Relaxed crystal structures

Lu2Co(SO4)2(TeO3)2 (P-1), relaxed in r2SCAN+U:
{"group": "P-1", "cell": {"a": 5.41, "b": 8.063, "c": 8.006, "alpha": 112.52, "beta": 107, "gamma": 96.84}, "sites": [["Lu", "2i", 0.3363, 0.2677, 0.4703], ["Co", "1a", 0, 0, 0], ["Te", "2i", 0.3684, 0.7317, 0.8492], ["S", "2i", 0.0865, 0.7853, 0.2765], ["O", "2i", 0.037, 0.2179, 0.9159], ["O", "2i", 0.052, 0.7984, 0.7609], ["O", "2i", 0.1227, 0.3115, 0.6833], ["O", "2i", 0.2075, 0.9775, 0.4299], ["O", "2i", 0.2997, 0.6856, 0.2745], ["O", "2i", 0.3697, 0.5707, 0.6063], ["O", "2i", 0.4014, 0.083, 0.166]]}

Lu2Co(SeO4)2(TeO3)2 (P-1), relaxed in r2SCAN+U:
{"group": "P-1", "cell": {"a": 5.511, "b": 8.172, "c": 8.136, "alpha": 113.75, "beta": 106.68, "gamma": 96.51}, "sites": [["Lu", "2i", 0.329, 0.272, 0.4679], ["Co", "1a", 0, 0, 0], ["Te", "2i", 0.368, 0.7364, 0.8427], ["Se", "2i", 0.0917, 0.7797, 0.2733], ["O", "2i", 0.0476, 0.2238, 0.9367], ["O", "2i", 0.0601, 0.8064, 0.7588], ["O", "2i", 0.1302, 0.3361, 0.687], ["O", "2i", 0.22, 0.9918, 0.4475], ["O", "2i", 0.329, 0.6748, 0.2682], ["O", "2i", 0.3653, 0.5752, 0.5988], ["O", "2i", 0.396, 0.0827, 0.1671]]}

Rb2CoWTe2O12 (C2/m), relaxed in r2SCAN+U:
{"group": "C2/m", "cell": {"a": 11.979, "b": 7.141, "c": 7.047, "beta": 123.59}, "sites": [["Rb", "4i", 0.3661, 0, 0.6262], ["Co", "2a", 0, 0, 0], ["W", "2c", 0, 0, 0.5], ["Te", "4e", 0.25, 0.25, 0], ["O", "4i", 0.054, 0, 0.3012], ["O", "4i", 0.3284, 0, 0.0695], ["O", "8j", 0.1234, 0.1912, 0.0718], ["O", "8j", 0.132, 0.1916, 0.6797]]}

Sr4Co3TeO12 (R-3), relaxed in r2SCAN+U:
{"group": "R-3", "cell": {"a": 5.523, "c": 26.799}, "sites": [["Sr", "6c", 0, 0, 0.1274], ["Sr", "6c", 0, 0, 0.3781], ["Te", "3a", 0, 0, 0], ["Co", "3b", 0, 0, 0.5], ["Co", "6c", 0, 0, 0.2438], ["O", "18f", 0.3261, 0.192, 0.041], ["O", "18f", 0.5232, 0.5308, 0.1254]]}

Tl2CoTeO7 (Imma), relaxed in r2SCAN+U:
{"group": "Imma", "cell": {"a": 7.306, "b": 7.334, "c": 10.195}, "sites": [["Tl", "4b", 0, 0, 0.5], ["Tl", "4d", 0.25, 0.25, 0.75], ["Te", "4a", 0, 0, 0], ["Co", "4c", 0.25, 0.25, 0.25], ["O", "4e", 0, 0.25, 0.9457], ["O", "4e", 0, 0.25, 0.3676], ["O", "4e", 0, 0.25, 0.6438], ["O", "16j", 0.1882, 0.0294, 0.1285]]}

TlLuCoTeO7 (Imma), relaxed in r2SCAN+U:
{"group": "Imma", "cell": {"a": 7.409, "b": 7.264, "c": 10.029}, "sites": [["Tl", "4b", 0, 0, 0.5], ["Lu", "4d", 0.25, 0.25, 0.75], ["Te", "4a", 0, 0, 0], ["Co", "4c", 0.25, 0.25, 0.25], ["O", "4e", 0, 0.25, 0.9367], ["O", "4e", 0, 0.25, 0.3634], ["O", "4e", 0, 0.25, 0.642], ["O", "16j", 0.1852, 0.0247, 0.1308]]}

Rb2CoTe3O12 (C2/m), relaxed in r2SCAN+U:
{"group": "C2/m", "cell": {"a": 10.259, "b": 17.659, "c": 6.421, "beta": 90.25}, "sites": [["Rb", "2a", 0, 0, 0], ["Rb", "2b", 0, 0.5, 0], ["Rb", "4e", 0.25, 0.25, 0], ["Co", "4h", 0, 0.1642, 0.5], ["Te", "4h", 0, 0.327, 0.5], ["Te", "8j", 0.2427, 0.0866, 0.4963], ["O", "4i", 0.1936, 0, 0.3203], ["O", "4i", 0.3038, 0, 0.6648], ["O", "8j", 0.0615, 0.2464, 0.6659], ["O", "8j", 0.0901, 0.0963, 0.6646], ["O", "8j", 0.0968, 0.4021, 0.6681], ["O", "8j", 0.1519, 0.1574, 0.3313], ["O", "8j", 0.1531, 0.3467, 0.324]]}

Rb2GeTe3O12 (P-31m), no spin, relaxed in r2SCAN+U:
{"group": "P-31m", "cell": {"a": 10.279, "c": 6.42}, "sites": [["Rb", "1a", 0, 0, 0], ["Rb", "3f", 0.5, 0, 0], ["Ge", "2d", "1/3", "2/3", 0.5], ["Te", "6j", 0.1713, 0.8287, 0.5], ["O", "6k", 0.1929, 0, 0.3343], ["O", "6k", 0.3071, 0, 0.6752], ["O", "12l", 0.1921, 0.5029, 0.3315]]}

Rb2GeTe3O12 (R-3m), no spin, relaxed in r2SCAN+U:
{"group": "R-3m", "cell": {"a": 7.159, "c": 16.91}, "sites": [["Rb", "6c", 0, 0, 0.3691], ["Ge", "3a", 0, 0, 0], ["Te", "9d", 0.5, 0, 0.5], ["O", "18h", 0.1283, 0.8717, 0.9405], ["O", "18h", 0.1313, 0.8687, 0.1947]]}

Rb2CoTe3O12 (P-1), relaxed in r2SCAN+U:
{"group": "P-1", "cell": {"a": 8.19, "b": 8.213, "c": 10.213, "alpha": 107.87, "beta": 108.09, "gamma": 102.99}, "sites": [["Rb", "2i", 0.2461, 0.2476, 0.4943], ["Rb", "2i", 0.2521, 0.2498, 0.999], ["Co", "2i", 0.3355, 0.8355, 0.6644], ["Te", "2i", 0.1727, 0.6689, 0.344], ["Te", "2i", 0.1733, 0.6724, 0.8273], ["Te", "2i", 0.346, 0.8417, 0.171], ["O", "2i", 0.0828, 0.4151, 0.1947], ["O", "2i", 0.0882, 0.412, 0.6931], ["O", "2i", 0.1098, 0.7758, 0.686], ["O", "2i", 0.1141, 0.7786, 0.1964], ["O", "2i", 0.2191, 0.8943, 0], ["O", "2i", 0.2314, 0.896, 0.5066], ["O", "2i", 0.2747, 0.6064, 0.5058], ["O", "2i", 0.2794, 0.6105, 0.9993], ["O", "2i", 0.3972, 0.7175, 0.3075], ["O", "2i", 0.3984, 0.7318, 0.8082], ["O", "2i", 0.4098, 0.079, 0.8091], ["O", "2i", 0.4239, 0.0888, 0.3129]]}
